Relaxed point defects in GaAl3O6 (Cm)

Each is one defect in a periodic cell, named by the atoms that it adds and removes. Nearby atoms may have rearranged, and its site needn't be the most stable one. Unless it was free, the lattice is the bulk crystal's, which may come from another functional.

One interstitial F atom (Al30FGa10O60, charge -1), loosely relaxed in r2SCAN:
101
Lattice="4.5683 -7.33 5.5013 4.5683 7.33 5.5013 -2.7703 0 11.008" pbc="T T T"
Al 1.422 -1.481 1.747
Al 1.452 1.455 1.761
O 1.312 -0.005 3.073
Ga -0.004 -0.003 4.38
O 2.943 1.369 4.801
O 2.941 4.495 4.802
O 2.796 -4.398 4.897
O 2.81 -1.478 4.894
O 0.402 0.019 6.149
F 2.07 2.931 6.179
Al 3.216 -4.399 6.617
Al 3.217 -1.438 6.618
Al 3.163 1.554 6.581
Al 3.161 4.309 6.582
O 4.161 -5.874 6.902
O 4.161 -2.924 6.902
O 4.142 0.047 6.9
O 4.289 2.932 6.931
O 4.142 5.816 6.902
Al 0.064 -1.467 7.243
Al 5.991 0.014 7.249
Al 6.02 -2.923 7.264
Al 0.006 1.445 7.282
O 1.912 -4.4 7.868
O 1.903 -1.466 7.862
O 1.889 1.406 7.942
O 1.888 4.456 7.943
O 5.884 -4.398 8.631
O 5.88 -1.462 8.574
O -0.077 -0.015 8.579
O 5.908 1.462 8.582
O 5.908 4.402 8.583
Al 1.72 -2.924 9.243
Al 1.73 0.011 9.235
Al 1.713 2.931 9.248
O 3.522 -5.894 9.511
O 3.522 -2.903 9.51
O 3.535 0 9.571
O 3.522 2.932 9.562
O 3.535 5.863 9.573
Ga 4.493 -4.399 9.875
Ga 4.565 -1.464 9.882
Ga -1.379 0.012 9.891
Ga 4.563 1.47 9.863
Ga 4.563 4.393 9.866
O 1.463 -4.399 10.406
O 1.397 -1.453 10.386
O 7.377 0.013 10.395
O 1.38 1.47 10.409
O 1.38 4.393 10.41
O 4.976 1.464 11.639
O 4.976 4.398 11.641
O 4.439 -4.399 11.68
O 4.97 -1.487 11.65
O -0.997 -0.012 11.661
Al 1.931 -4.398 12.126
Al 1.78 -1.428 12.114
Al 7.785 -0.029 12.118
Al 1.83 1.478 12.111
Al 1.829 4.384 12.112
O 2.779 0.014 12.375
O 2.795 2.93 12.386
O 2.778 5.848 12.376
O 2.707 -5.949 12.493
O 2.707 -2.848 12.492
Al 4.634 -0.001 12.745
Al 4.644 2.931 12.745
Al 4.575 -2.913 12.784
O 0.521 1.469 13.333
O 0.521 4.392 13.334
O 0.559 -4.398 13.376
O 0.506 -1.445 13.382
O 6.473 -0.001 13.364
O 4.486 -4.398 14.11
O 4.492 -1.453 14.08
O 4.505 1.47 14.077
O 4.505 4.392 14.077
Al 6.298 -1.478 14.738
Al 0.375 -0.038 14.717
Al 6.288 1.456 14.745
Al 0.352 -2.936 14.753
Al 0.365 2.932 14.754
O 2.19 -0.031 14.997
O 2.178 2.932 15.021
O 2.189 5.894 14.998
O 2.147 -5.858 15.099
O 2.147 -2.937 15.098
Ga 3.17 -4.397 15.422
Ga 3.191 -1.479 15.394
Ga 3.162 1.452 15.385
Ga 3.162 4.412 15.384
O 5.965 -0.015 15.89
O 3.631 1.449 17.14
O 3.631 4.414 17.14
O 3.56 -4.399 17.188
O 3.572 -1.456 17.163
Al 6.348 -0.039 17.617
Al 3.307 2.932 18.239
O 5.073 -0.022 18.885
Al 4.942 -1.429 20.22
Al 4.921 1.471 20.254

One interstitial F atom (Al30FGa10O60, charge +1), loosely relaxed in r2SCAN:
101
Lattice="4.5683 -7.33 5.5013 4.5683 7.33 5.5013 -2.7703 0 11.008" pbc="T T T"
Al 1.421 -1.51 1.81
Al 1.353 1.362 1.927
O 1.275 -0.035 3.179
Al 3.137 -2.952 3.786
Al 3.094 -0.019 3.808
Al 3.076 2.927 3.786
Ga -0.089 0.008 4.439
O 2.782 -4.398 4.944
O 2.804 -1.492 4.929
O 2.771 1.46 4.932
O 2.782 4.411 4.902
O 0.362 -0.003 6.188
Al 3.198 -1.458 6.641
Al 3.229 1.47 6.624
Al 3.215 4.403 6.612
Al 3.175 -4.391 6.667
O 4.16 -0.001 6.93
O 4.165 2.94 6.907
O 4.136 5.86 6.947
O 4.128 -5.863 6.971
O 4.124 -2.92 6.975
Al 0.064 1.487 7.235
Al 0.006 -1.467 7.274
Al 6.015 0.026 7.281
Al 6.02 2.932 7.283
Al 5.936 -2.832 7.401
O 1.912 1.476 7.834
O 1.903 4.438 7.843
O 1.867 -4.387 7.911
O 1.88 -1.464 7.875
O 5.835 -4.392 8.62
O 5.861 -1.432 8.646
O -0.073 0.033 8.624
O 5.886 1.475 8.608
O 5.887 4.393 8.613
Al 1.739 -0.075 9.136
Al 1.801 3.047 9.106
Al 1.676 -2.938 9.278
Al 7.678 -1.436 9.296
Al 7.687 1.476 9.301
O 3.553 2.967 9.531
O 3.479 -5.851 9.59
O 3.48 -2.898 9.583
O 3.504 0.04 9.554
O 3.487 5.867 9.587
Ga 4.486 -4.375 9.9
Ga 4.502 -1.433 9.92
Ga 4.559 1.493 9.903
Ga 4.562 4.431 9.909
Ga -1.377 -0.017 9.973
O 1.614 1.495 10.257
O 1.368 -4.385 10.432
O 1.373 -1.433 10.405
O 7.355 0.013 10.444
O 1.373 4.407 10.371
O 0.347 1.87 10.901
O 4.95 -4.368 11.64
O 4.921 -1.421 11.675
O 4.93 1.486 11.674
O 4.932 4.407 11.681
O -1.073 -0.041 11.766
Al 1.801 -4.381 12.149
Al 1.779 -1.444 12.138
Al 1.769 4.418 12.109
Al 7.749 -0.005 12.167
Al 1.706 1.513 12.198
O 2.763 -5.842 12.44
O 2.746 -2.906 12.42
O 2.691 0.053 12.403
O 2.712 2.947 12.4
O 2.73 5.872 12.42
Al 4.604 -2.898 12.736
Al 4.573 0.034 12.779
Al 4.581 2.944 12.773
O 0.529 -4.397 13.433
O 0.513 -1.472 13.43
O 6.437 0.016 13.41
O 0.456 4.369 13.365
O 0.434 1.466 13.47
O 4.55 -4.369 14.018
O 4.465 -1.449 14.095
O 4.453 1.481 14.1
O 4.46 4.411 14.104
Al 6.257 -1.42 14.765
Al 6.243 1.481 14.776
O 2.199 -2.993 15.143
O 2.132 -0.013 15.095
O 2.116 2.927 15.072
O 2.141 5.87 15.087
O 2.166 -5.868 15.151
Ga 3.274 -4.456 15.314
Ga 3.164 -1.475 15.432
Ga 3.141 1.464 15.421
Ga 3.139 4.388 15.422
O 5.933 0.02 15.937
O 3.558 -1.471 17.213
O 3.584 1.472 17.184
O 3.583 4.39 17.186
F 3.283 -4.322 17.279
Al 6.366 0.024 17.66
O 5.08 0.006 18.931

One interstitial F atom (Al30FGa10O60, atomic moments summing to 0.9 μB), loosely relaxed in r2SCAN:
101
Lattice="4.5683 -7.33 5.5013 4.5683 7.33 5.5013 -2.7703 0 11.008" pbc="T T T"
Al 1.378 -1.469 1.797
Al 1.374 1.522 1.806
O 1.29 0.006 3.127
Al 3.1 -2.919 3.742
Al 3.09 -0.005 3.748
Ga -0.032 -0.008 4.423
O 2.77 -4.387 4.886
O 2.763 -1.461 4.904
O 2.785 1.479 4.887
O 2.781 4.399 4.9
O 0.386 0.006 6.183
Al 3.172 -4.359 6.603
Al 3.22 -1.447 6.6
Al 3.214 1.47 6.604
Al 3.165 4.383 6.628
O 4.161 -2.915 6.872
O 4.177 0.013 6.868
O 4.156 2.936 6.888
O 4.079 -5.799 6.981
O 4.091 5.829 6.968
Al 6.012 -2.911 7.251
Al 0.069 -1.467 7.269
Al 0.062 1.472 7.273
Al 6.015 2.943 7.25
O 1.918 -1.463 7.833
O 1.885 -4.393 7.866
O 1.913 1.468 7.855
O 1.88 4.39 7.893
O 5.886 -4.394 8.59
O 5.885 -1.457 8.58
O -0.042 -0.014 8.626
O 5.897 1.481 8.569
O 5.861 4.4 8.587
Al 1.782 -3.016 9.165
Al 1.8 0.029 9.201
Al 7.667 -1.458 9.26
Al 1.734 2.952 9.251
O 3.599 -2.979 9.454
O 3.598 0.041 9.483
O 3.544 2.948 9.544
O 3.521 -5.871 9.588
O 3.509 5.865 9.593
Ga 4.581 -4.43 9.91
Ga 4.532 -1.466 9.879
Ga -1.422 0.01 9.885
Ga 4.589 1.498 9.886
Ga 4.55 4.409 9.901
O 1.875 -1.583 10.304
O 1.434 -4.405 10.395
O 7.376 0.014 10.413
O 1.478 1.5 10.368
O 1.398 4.403 10.413
F 0.416 -0.58 11.193
O 4.948 -1.475 11.649
O 4.961 -4.391 11.673
O -1.452 0.07 11.722
O 4.968 1.468 11.658
O 4.951 4.391 11.671
Al 1.824 -4.397 12.127
Al 1.787 -1.441 12.136
Al 7.796 0.013 12.139
Al 1.805 1.452 12.107
Al 1.818 4.398 12.132
O 2.776 -5.867 12.415
O 2.752 -2.924 12.439
O 2.783 0.006 12.42
O 2.76 2.925 12.419
O 2.776 5.863 12.422
Al 4.604 -2.927 12.77
Al 4.627 -0.002 12.753
Al 4.606 2.923 12.758
O 0.517 -4.384 13.373
O 0.494 -1.484 13.443
O 6.466 -0.002 13.388
O 0.484 1.441 13.351
O 0.516 4.396 13.384
O 4.494 -4.404 14.099
O 4.488 -1.464 14.091
O 4.495 1.473 14.092
O 4.519 4.421 14.119
Al 0.339 2.941 14.749
Al 6.28 -1.466 14.76
Al 6.288 1.442 14.761
O 2.142 -5.841 15.033
O 2.133 -2.925 15.082
O 2.129 0.006 15.063
O 2.14 2.936 15.054
O 2.138 5.863 15.054
Ga 3.165 -4.385 15.4
Ga 3.157 -1.458 15.392
Ga 3.161 1.466 15.388
Ga 3.159 4.403 15.395
O 5.962 -0.005 15.916
O 3.562 -4.391 17.171
O 3.592 -1.452 17.157
O 3.591 1.482 17.151
O 3.572 4.426 17.165
Al 6.39 -0.002 17.635
Al 3.254 0.013 18.26
O 5.092 0.006 18.888
Al 4.908 1.477 20.251
